Relaxed surfaces of LiAl3Ge2K3Na3O12 (P1)

Miller indices refer to the conventional cell with roughly a = 5.3 Å, b = 7.5 Å, c = 9.3 Å, alpha = 65.8°, beta = 73.8°, gamma = 90.1°. A slab's termination, or an adsorbate's site, needn't be the most stable one. Unless it was free, the lattice is the bulk crystal's, which may come from another functional.

A (01-1) slab (9 Al, 6 Ge, 9 K, 3 Li, 9 Na and 36 O atoms), relaxed in r2SCAN with the first 26 atoms held:
72
Lattice="5.339 0 0 2.5915 14.2084 0 0 0 28.3399" pbc="T T F"
Na 5.137 13.361 11.877
Na 5.409 2.447 12.121
O 4.289 0.336 12.836
Li 2.777 1.615 12.889
Al 5.455 6.312 12.95
O 4.286 10.007 12.907
O 1.393 5.104 13.148
Al 2.877 11.017 13.059
O 6.13 7.851 13.389
O 3.569 3.368 13.504
O 3.493 12.609 13.542
O 4.033 6.163 14.037
Al 5.489 9.385 14.037
Ge 2.775 14.171 14.001
O 1.395 1.18 14.101
Ge 2.865 4.825 14.106
O 6.991 10.37 14.145
Na 2.718 8.076 14.915
K 5.64 3.297 15.094
K 5.478 12.267 15.248
O 4.666 9.238 15.549
O 7.472 14.005 15.673
O 2.286 4.807 15.766
K 2.998 1.672 16.009
Na 5.255 7.042 16.218
Na 2.779 10.337 16.463
Na 5.535 8.464 8.102
O 1.901 1.86 8.304
O 4.51 6.453 8.483
O 6.45 10.897 8.804
Li 3.086 7.453 8.883
Al 5.401 12.236 9.049
O 3.711 12.135 9.241
O 3.502 9.303 9.295
Al 0.782 2.525 9.446
Al 2.972 1.256 9.528
O 5.923 13.71 9.641
Ge 5.611 5.96 9.704
O 1.562 7.121 9.702
Ge 2.691 10.758 9.687
O 4.534 1.945 9.836
O 6.064 4.256 9.752
Na 2.601 14.064 10.621
O 1.805 1.679 10.847
K 3.12 4.296 10.755
K 5.592 9.126 10.954
O 4.833 6.233 11.311
O 2.187 11.079 11.342
K 2.887 7.831 11.882
O 1.68 8.237 16.973
Li 5.478 9.507 17.226
Al 2.876 14.199 17.282
O 4.299 3.701 17.405
Al 2.971 4.831 17.417
O 0.843 1.612 17.527
O 4.204 13.065 17.488
O 6.355 11.245 17.619
O 3.636 6.401 17.852
Ge 2.763 7.933 18.328
Al 5.64 3.075 18.369
O 1.666 4.221 18.397
O 3.951 9.222 18.416
Ge 5.647 12.598 18.449
O 6.882 13.907 18.413
K 2.89 11.308 19.551
Na 2.946 2.924 19.724
K 5.509 5.895 19.792
O 1.975 7.752 19.868
O 5.153 2.781 20.01
O 5.27 12.28 20.105
Na 5.202 0.637 20.224
K 5.55 9.519 20.327

A (111) slab (9 Al, 6 Ge, 9 K, 3 Li, 9 Na and 36 O atoms), relaxed in r2SCAN with the first 24 atoms held:
72
Lattice="9.1747 0 0 4.4564 8.1348 0 0 0 28.254" pbc="T T F"
K 9.23 5.377 12.193
Na 4.262 7.297 12.574
O 7.916 2.11 12.773
O 8.096 7.805 12.824
O 3.641 4.897 12.853
Na 6.097 5.322 13.067
K 10.541 8.105 13.332
K 1.364 2.188 13.523
O 5.831 7.283 14.345
Ge 7.46 2.577 14.427
Ge 2.94 5.162 14.42
O 5.733 2.251 14.493
O 10.384 4.676 14.506
Al 7.463 7.838 14.47
O 7.616 4.317 14.754
O 12.143 6.815 14.892
O 3.147 1.298 15.292
Li 4.419 7.893 15.443
O 8.472 1.664 15.487
Al 9.009 5.163 15.509
O 8.514 6.828 15.499
O 3.838 4.162 15.587
Al 4.399 2.48 15.656
Na 5.735 5.65 16.061
K 8.302 7.034 7.737
K 8.205 3.139 7.831
O 1.94 2.586 8.37
O 10.974 7.475 8.391
O 6.901 5.151 8.465
Na 11.542 5.103 8.743
Na 4.288 2.688 8.915
K 4.424 7.635 9.065
O 4.379 4.755 9.871
Ge 1.423 2.578 10.032
Al 6.088 5.19 9.993
Ge 10.531 7.946 10.004
O 8.887 2.033 10.136
O 8.802 7.599 10.162
O 6.109 1.584 10.376
O 10.718 4.148 10.718
O 6.149 6.787 10.906
O 2.456 1.503 11.027
Al 7.467 2.498 11.089
Li 3.009 5.285 11.124
O 6.847 4.109 11.23
O 11.549 7.147 11.178
Al 7.431 7.942 11.21
Na 4.411 3.089 11.637
K 6.369 0.023 16.444
Na 10.357 2.342 16.879
O 9.395 4.649 17.151
Na 3.364 0.089 17.322
O 4.951 2.114 17.304
K 7.316 2.997 17.937
O 4.572 6.89 17.899
K 11.863 5.119 17.97
O 7.136 5.868 18.169
Ge 8.807 5.519 18.589
O 9.496 7.158 18.59
O 9.199 1.564 18.836
O 2.629 2.569 18.911
Al 4.346 2.683 18.892
Al 5.625 5.878 19.041
O 5.019 4.286 19.163
Ge 13.48 8.068 19.233
Li 10.132 3.026 19.571
Al 5.817 0.069 19.695
O 9.208 4.597 19.937
O 11.884 7.775 19.915
O 4.94 1.445 20.072
O 5.561 7.249 20.216
Na 2.637 0.865 20.472

A (012) slab (9 Al, 6 Ge, 9 K, 3 Li, 9 Na and 36 O atoms), relaxed in r2SCAN with the first 24 atoms held:
72
Lattice="5.339 0 0 -2.3948 13.8626 0 0 0 28.3056" pbc="T T F"
Na 2.817 11.411 12.23
O 3.954 4.318 12.532
Li 0.185 12.417 12.748
O -1.197 13.705 12.742
Al 0.037 3.245 12.765
Al 2.915 7.98 12.756
O 1.691 9.222 12.992
O 2.207 6.407 13.214
O 4.684 1.793 13.504
O -0.635 10.928 13.575
O 1.313 3.845 13.832
Ge 2.786 4.841 13.765
O -1.015 8.183 13.757
Ge -0.013 0.165 13.92
Al 0.188 9.458 13.955
O 1.697 12.805 13.969
K 0.222 6.293 14.863
Na 2.756 10.73 14.884
K 2.69 1.988 15.282
O 3.49 4.774 15.34
Na -0.046 12.309 15.409
O 0.705 0.268 15.545
O 0.83 9.374 15.618
K 2.919 7.709 16.076
O 1.215 12.082 7.936
Na 2.813 5.532 7.976
O 3.764 7.659 8.214
O 1.674 3.482 8.573
Al 2.748 2.181 8.687
Li -0.15 6.661 8.767
O 4.403 2.292 8.889
O 2.204 0.602 9.125
Ge 0.126 12.737 9.134
Al 2.307 11.39 9.159
O -0.766 5.054 9.425
O -1.429 12.022 9.407
Al 0.112 3.59 9.479
Ge 2.747 8.03 9.53
O 2.277 9.741 9.583
O 1.417 6.918 9.675
K -0.045 0.483 10.512
O 1.228 12.23 10.47
Na 2.721 5.182 10.731
K -0.02 9.683 10.794
O 0.65 3.11 11.125
O 3.567 7.799 11.113
Na -0.006 6.311 11.427
K 2.688 1.689 11.924
Na 0.058 3.851 16.709
O 1.278 5.952 17.044
O -1.184 10.591 17.071
Al -0.024 0.269 17.186
Li 2.71 4.735 17.222
O 4.091 1.51 17.331
Al 0.188 9.443 17.253
O 2.13 12.529 17.296
O -0.508 7.962 17.904
O 1.847 3.17 18.036
O 1.365 0.406 18.231
O 1.55 9.949 18.239
Ge 2.849 11.158 18.156
O 4.27 5.131 18.394
Ge 0.217 6.347 18.389
Al 2.639 1.659 18.459
Na -0.282 2.959 19.125
K 0.388 12.4 19.481
Na 2.466 4.674 19.718
O 3.289 11.513 19.775
O 1.061 6.457 19.893
K 2.899 8.273 19.898
O 3.375 1.492 20.032
K 0.23 0.241 20.662

A (1-10) slab (9 Al, 6 Ge, 9 K, 3 Li, 9 Na and 36 O atoms), relaxed in r2SCAN with the first 24 atoms held:
72
Lattice="9.2657 0 0 -4.6042 8.1741 0 0 0 27.9273" pbc="T T F"
O 4.965 5.769 12.128
O 0.152 2.99 12.232
Al 7.657 2.826 12.322
Li 3.094 5.602 12.333
Al 2.881 0.017 12.365
O 4.61 0.454 12.409
O 7.287 1.146 12.733
O 2.9 3.742 12.99
O -1.839 6.616 13.097
O 1.971 1.098 13.436
Ge 1.495 2.813 13.415
O 6.778 3.832 13.432
Al 6.106 5.485 13.394
Ge 5.987 0.18 13.468
O 1.979 6.737 13.577
K 4.486 8.001 14.299
Na 4.722 3.082 14.573
K -0.131 5.658 14.675
O 0.825 3.274 14.931
O 5.379 5.601 15.037
O 5.468 0.766 15.064
Na 2.869 5.023 15.13
Na 2.902 0.935 15.705
K -1.536 2.917 15.799
O 1.814 5.285 7.246
Na -2.828 6.085 7.523
Li -0.036 0.159 7.921
O 6.35 3.323 7.989
O 1.745 0.185 8.054
Al 4.81 2.706 8.383
Al 0.504 5.427 8.416
O 4.339 6.471 8.373
Ge 3.033 5.401 8.513
O -0.734 6.58 8.597
O 4.467 1.143 8.811
O -0.268 3.925 8.798
O 3.674 3.807 8.993
Al -1.445 8.135 8.956
O 8.213 1.24 9.052
Ge -1.588 2.854 9.087
K 1.505 2.331 9.75
O 1.771 5.67 9.774
K 6.311 0.057 10.237
Na -4.023 7.176 10.314
O 6.992 3.207 10.718
O -2.014 8.159 10.676
K -0.532 5.527 11.125
Na 4.685 3.676 11.295
O 3.388 3.191 16.518
Li 1.497 2.983 16.622
Al 6.05 0.249 16.66
O 7.807 0.46 16.702
Al 5.914 5.6 16.681
O -1.641 6.084 16.796
O 1.065 6.771 17.192
O 1.234 1.202 17.528
O 5.803 4.155 17.699
O 4.981 6.692 17.735
O 5.293 1.324 17.8
Al 4.49 2.928 17.841
Ge 9.108 0.211 17.894
Ge -0.305 5.892 17.946
O 0.247 4.25 18.152
K 2.885 5.339 18.539
Na 3.188 0.611 18.664
K 7.461 2.822 19.103
Na 1.436 2.691 19.28
O 3.647 2.895 19.377
Na -3 6.01 19.441
O -0.82 6.677 19.429
O 8.489 0.458 19.503
K 5.883 0.047 20.031

A (001) slab (12 Al, 8 Ge, 12 K, 4 Li, 12 Na and 48 O atoms), relaxed in r2SCAN with the first 42 atoms held:
96
Lattice="5.339 0 0 0.2351 15.3326 0 0 0 31.6526" pbc="T T F"
O 1.38 1.113 12.324
O 1.498 8.78 12.324
O 4.72 7.019 12.912
O 4.837 14.685 12.912
O 3.225 3.164 13.147
O 3.342 10.83 13.147
O 1.128 4.922 13.569
O 1.245 12.588 13.569
K 2.617 0.216 14.321
Ge 5.298 6.063 14.27
K 2.734 7.882 14.321
Ge 5.416 13.729 14.27
Al 2.549 4.183 14.381
Al 2.667 11.849 14.381
K 5.313 2.073 14.487
K 5.431 9.739 14.487
O 3.826 5.291 14.902
O 3.943 12.957 14.902
O 0.663 6.923 15.591
O 0.781 14.589 15.591
O 1.857 3.429 15.826
O 1.975 11.095 15.826
O 3.711 1.399 16.338
O 3.828 9.065 16.338
Li 5.093 0.354 17.091
Ge 2.499 2.345 17.11
Li 5.21 8.02 17.091
Ge 2.617 10.011 17.11
K 5.202 4.621 17.161
K 5.32 12.287 17.161
Na 2.503 6.9 17.253
Na 2.621 14.566 17.253
O 1.265 1.378 17.86
O 1.383 9.044 17.86
O 3.218 3.373 18.374
O 3.335 11.039 18.374
O 4.39 7.287 18.628
O 4.507 14.954 18.628
O 1.377 5.559 19.144
O 1.494 13.226 19.144
Na 4.861 1.81 19.32
Na 4.979 9.476 19.32
K 2.271 6.805 6.973
O 4.653 7.202 7.836
O 1.1 4.985 8.283
O 1.843 12.73 8.4
Ge 5.235 6.034 9.001
Na 5.063 9.022 9.009
K 3.262 14.95 8.998
Li 3.139 11.692 9.236
Na 5.382 3.09 9.297
Li 2.486 4.291 9.276
Ge 0.93 12.703 9.848
O 4.106 4.995 9.86
O 4.6 12.336 10.077
O 0.683 7.08 10.269
O 1.834 3.268 10.612
O 1.151 14.322 10.605
O 1.898 11.29 10.725
O 4.098 1.309 11
O 4.175 9.195 11.106
Na 2.451 5.65 11.411
Al 0.068 0.255 11.616
Al 5.411 8.002 11.634
Al 2.641 2.212 11.719
Al 2.695 9.955 11.751
Na 5.222 3.897 11.852
Na 3.035 13.32 11.867
Na 5.313 11.159 12
Na 2.379 0.091 19.675
Al 2.554 4.365 19.722
Al 2.744 12.088 19.731
Al 5.186 6.287 19.807
Al 5.375 14.051 19.827
Na 2.547 7.68 20.179
O 4 5.075 20.366
O 4.121 12.966 20.472
O 1.952 10.963 20.809
O 0.516 0.006 20.934
O 1.875 2.952 20.878
O 0.487 7.265 21.102
Al 0.736 1.544 21.738
O 4.12 9.387 21.761
O 4.522 2.277 21.892
Ge 2.686 10.293 22.286
Ge 2.943 2.852 22.437
Al 5.366 8.272 22.457
K 5.38 4.972 22.835
K 2.965 14.111 22.751
O 1.992 1.419 22.942
O 1.47 9.204 22.916
K 5.469 11.656 22.853
O 2.951 11.63 23.34
O 2.837 4.246 23.364
O 4.935 7.3 23.803
K 2.454 6.977 24.309

A (011) slab (6 Al, 4 Ge, 6 K, 2 Li, 6 Na and 24 O atoms), relaxed in r2SCAN with the first 20 atoms held:
48
Lattice="5.339 0 0 -2.5124 8.824 0 0 0 29.5042" pbc="T T F"
O -0.423 6.498 12.143
Al 0.285 8.087 12.54
O 0.86 4.016 13.155
O 1.573 0.216 13.37
K 2.931 5.568 13.509
O 1.694 7.757 13.507
Na 2.7 2.491 13.816
Al -2.442 8.759 14.32
O 4.586 1.396 14.734
Li 0.068 3.099 14.771
K 0.289 6.179 15.27
O 4.025 4.214 15.415
O -1.8 7.848 15.714
Na 2.639 0.565 15.764
O 1.58 2.818 16.02
Ge 2.813 3.898 16.595
Na -0.163 1.664 17.014
O 2.172 5.514 17.056
Al 2.864 7.141 17.15
O 1.442 8.185 17.491
K -0.076 3.019 8.155
O 3.801 0.734 8.324
Li 2.748 8.587 8.288
O 3.577 4.839 8.753
Na -0.232 6.375 9.183
O -1.226 8.505 9.407
Ge 2.664 0.746 9.621
O 2.115 2.417 9.925
Al 2.797 4.086 10.067
O 1.354 5.094 10.531
Na 2.817 7.347 11.016
O 3.448 0.05 11.075
O 4.002 3.979 11.407
K 0.104 1.714 11.73
Ge 0.155 4.844 11.828
O 3.465 3.133 18.075
O -1.151 7.091 18.286
K 0.091 4.922 18.562
Ge 0.273 8.016 18.82
O 2.032 0.774 18.982
Al 2.76 2.282 19.514
O 1.068 7.208 20.095
O 1.45 3.169 20.299
O 4.164 1.881 20.496
Al -0.192 3.236 20.85
K -2.208 8.553 20.793
Na 2.28 5.3 20.907
O -0.892 4.711 21.139
